Relaxed structures from a DFT study of perovskite KNbO3; (001) film at -1% biaxial strain

They can include metastable forms, forms that only their symmetry keeps from distorting, and reference structures, such as a clean host or a free molecule. Many lattices were held, and may come from another functional. Learned potentials proposed many of the starting structures, and made any amorphous part.

A crystal, started in the perovskite structure (KNbO3), loosely relaxed in PBEsol while clamped as a (001) film:
{"group": "Pc", "cell": {"a": 4.067, "b": 3.965, "c": 7.929, "beta": 90.12}, "sites": [["K", "2a", 0.0157, 0.4999, 0.4997], ["Nb", "2a", 0.5305, 0.0029, 0.2464], ["O", "2a", 0.4909, 0.0001, 0.0042], ["O", "2a", 0.4914, 0.4995, 0.2552], ["O", "2a", 0.9885, 0.0003, 0.7529]]}

A crystal, started in the perovskite structure (KNbO3), loosely relaxed in PBEsol while clamped as a (001) film:
{"group": "Aem2", "cell": {"a": 3.965, "b": 7.929, "c": 8.142}, "sites": [["K", "4b", 0.5, 0, 0.0029], ["Nb", "4c", 0.0026, 0.25, 0.2604], ["O", "4a", 0, 0, 0.2402], ["O", "4c", 0.0001, 0.25, 0.4887], ["O", "4c", 0.4998, 0.25, 0.2402]]}

A crystal, started in the perovskite structure (KNbO3), relaxed in PBEsol while clamped as a (001) film:
{"group": "Cm", "cell": {"a": 5.607, "b": 5.607, "c": 4.065, "beta": 90.15}, "sites": [["K", "2a", 0.0073, 0, 0.9805], ["Nb", "2a", 0.0133, 0.5, 0.4657], ["O", "2a", 0.0012, 0.5, 0.0071], ["O", "4b", 0.2482, 0.2491, 0.5046]]}

A crystal, started in the perovskite structure (KNbO3), relaxed in r2SCAN+rVV10 while clamped as a (001) film:
{"group": "Cm", "cell": {"a": 5.61, "b": 5.61, "c": 4.066, "beta": 90.17}, "sites": [["K", "2a", 0.0072, 0, 0.9812], ["Nb", "2a", 0.0141, 0.5, 0.4652], ["O", "2a", 0.001, 0.5, 0.0073], ["O", "4b", 0.2479, 0.2493, 0.5044]]}

A crystal, started in the perovskite structure (KNbO3), relaxed in LDA while clamped as a (001) film:
{"group": "P4mm", "cell": {"a": 3.924, "c": 4.014}, "sites": [["K", "1b", 0.5, 0.5, 0.0189], ["Nb", "1a", 0, 0, 0.5313], ["O", "1a", 0, 0, 0.9973], ["O", "2c", 0, 0.5, 0.495]]}
